Relaxed structures: P63/mmc V2GaC(0001) on P63/m Si3N4(10-10)

6 cells of V2GaC(0001) on 2 of Si3N4(10-10), with [11-20] along [0001]; the film is strained by +0.4% and −0.3% in the plane and +0.0% along its normal. The learned potential PET-MAD placed the film on the substrate, for up to three pairs of terminations. DFT then relaxed up to 6 Å on each side of the interface, with the rest of the substrate held and the rest of the film rigid, and the same atoms of each slab alone.

The interface (12 C, 12 Ga, 48 N, 36 Si and 24 V atoms), relaxed in r2SCAN+rVV10:
132
Lattice="2.9027 0 0 0 15.1942 0 0 0 44.8" pbc="T T F"
N 2.179 3.792 7.233
N 2.179 11.389 7.233
N 2.175 6.566 7.351
Si 0.724 7.366 7.413
N 2.175 14.164 7.351
Si 0.724 14.963 7.413
N 0.725 1.39 7.535
N 0.725 8.987 7.535
Si 2.177 2.332 7.939
Si 2.177 9.929 7.939
Si 2.178 5.009 8.307
Si 2.178 12.606 8.307
N 0.726 5.274 9.262
N 0.726 12.871 9.262
N 2.177 2.349 9.696
N 2.177 9.946 9.696
Si 0.726 2.409 10.639
Si 0.726 10.006 10.639
Si 0.724 5.399 10.999
Si 0.724 12.996 10.999
N 2.175 6.233 11.441
N 2.175 13.831 11.441
N 0.725 1.015 11.657
N 0.725 3.803 11.663
N 0.725 8.612 11.657
N 0.725 11.4 11.663
Si 2.177 0.215 12.15
Si 2.177 7.812 12.15
Si 0.726 3.583 13.385
Si 0.726 11.18 13.385
N 2.177 0 13.864
N 2.177 2.776 13.885
N 2.177 7.597 13.864
N 2.177 10.373 13.885
N 0.726 5.169 14.086
N 0.726 12.766 14.086
Si 2.177 6.005 14.535
Si 2.177 13.602 14.535
Si 2.177 1.377 14.908
Si 2.177 8.974 14.908
N 0.726 1.406 15.856
N 0.726 9.003 15.856
N 2.177 6.191 16.258
N 2.177 13.788 16.258
Si 0.726 6.22 17.207
Si 0.726 13.817 17.207
Si 0.726 1.592 17.579
Si 0.726 9.189 17.579
N 2.177 2.428 18.029
N 2.177 10.025 18.029
N 0.726 4.821 18.23
N 0.726 12.418 18.23
N 0.726 0 18.25
N 0.726 7.597 18.25
Si 2.177 4.014 18.729
Si 2.177 11.611 18.729
Si 0.726 7.382 19.965
Si 0.726 14.979 19.965
N 2.219 3.812 20.442
N 2.136 11.409 20.442
N 2.194 6.578 20.487
N 2.16 14.175 20.487
N 0.699 1.379 20.634
N 0.753 8.976 20.634
Si 2.147 2.212 21.084
Si 2.207 9.809 21.084
Si 2.27 5.173 21.509
Si 2.084 12.771 21.509
N 0.835 5.192 22.478
N 0.617 12.789 22.478
N 2.084 2.398 22.794
N 2.27 9.995 22.794
Si 0.626 2.402 23.755
Si 0.826 9.999 23.755
Si 0.983 5.161 24.225
Si 0.469 12.758 24.225
N 0.4 0.892 24.609
N 1.052 8.489 24.609
N 2.456 6.001 24.727
N 1.899 13.598 24.727
N 0.942 3.612 24.906
N 0.51 11.209 24.905
Si 1.837 0.093 25.146
Si 2.518 7.69 25.146
V 1.407 3.511 26.878
V 0.046 11.108 26.878
V 0.164 0.951 27.002
V 2.749 6.081 27.005
V 1.288 8.548 27.002
V 1.606 13.678 27.005
C 1.563 1.869 28.04
C 2.87 4.343 27.979
C 2.792 9.466 28.04
C 1.485 11.94 27.979
C 1.331 6.899 28.097
C 0.121 14.496 28.097
V 0.06 2.707 29.122
V 1.402 5.186 29.14
V 1.392 10.304 29.122
V 0.051 12.783 29.14
V 1.547 0.169 29.175
V 2.808 7.766 29.175
Ga 0.046 1.014 31.244
Ga 1.479 3.532 31.239
Ga 2.88 6.055 31.234
Ga 1.406 8.611 31.244
Ga 2.877 11.129 31.239
Ga 1.476 13.652 31.234
V 1.452 0.154 33.32
V 0.001 2.687 33.32
V 1.452 5.219 33.32
V 0.001 7.751 33.32
V 1.452 10.284 33.32
V 0.001 12.816 33.32
C 1.452 1.842 34.423
C 0.001 4.375 34.423
C 1.452 6.907 34.423
C 0.001 9.439 34.423
C 1.452 11.972 34.423
C 0.001 14.504 34.423
V 0.002 0.997 35.523
V 1.454 3.529 35.523
V 0.002 6.061 35.523
V 1.454 8.594 35.523
V 0.002 11.126 35.523
V 1.454 13.659 35.523
Ga 1.457 0.157 37.607
Ga 0.005 2.689 37.607
Ga 1.457 5.222 37.607
Ga 0.005 7.754 37.607
Ga 1.457 10.286 37.607
Ga 0.005 12.819 37.607

The strained slab of P63/mmc V2GaC(0001) alone (12 C, 12 Ga and 24 V atoms), relaxed in r2SCAN+rVV10:
48
Lattice="2.9027 0 0 0 15.1942 0 0 0 24" pbc="T T F"
V 0.001 0.986 6.7
V 1.452 3.518 6.7
V 0.001 6.05 6.7
V 1.452 8.583 6.7
V 0.001 11.115 6.7
V 1.452 13.647 6.7
C 1.452 1.83 7.721
C 0.001 4.363 7.721
C 1.452 6.895 7.721
C 0.001 9.427 7.721
C 1.452 11.96 7.721
C 0.001 14.492 7.721
V 1.452 0.144 8.847
V 0.001 2.677 8.847
V 1.452 5.209 8.847
V 0.001 7.742 8.847
V 1.452 10.274 8.847
V 0.001 12.806 8.847
Ga 0.001 0.992 10.947
Ga 1.452 3.525 10.947
Ga 0.001 6.057 10.947
Ga 1.452 8.589 10.947
Ga 0.001 11.122 10.947
Ga 1.452 13.654 10.947
V 1.453 0.144 13.024
V 0.001 2.676 13.024
V 1.453 5.208 13.024
V 0.001 7.741 13.024
V 1.453 10.273 13.024
V 0.001 12.806 13.024
C 1.453 1.832 14.126
C 0.001 4.364 14.126
C 1.453 6.896 14.126
C 0.001 9.429 14.126
C 1.453 11.961 14.126
C 0.001 14.493 14.126
V 0.003 0.986 15.226
V 1.455 3.519 15.226
V 0.003 6.051 15.226
V 1.455 8.583 15.226
V 0.003 11.116 15.226
V 1.455 13.648 15.226
Ga 1.458 0.146 17.31
Ga 0.006 2.679 17.31
Ga 1.458 5.211 17.31
Ga 0.006 7.744 17.31
Ga 1.458 10.276 17.31
Ga 0.006 12.808 17.31
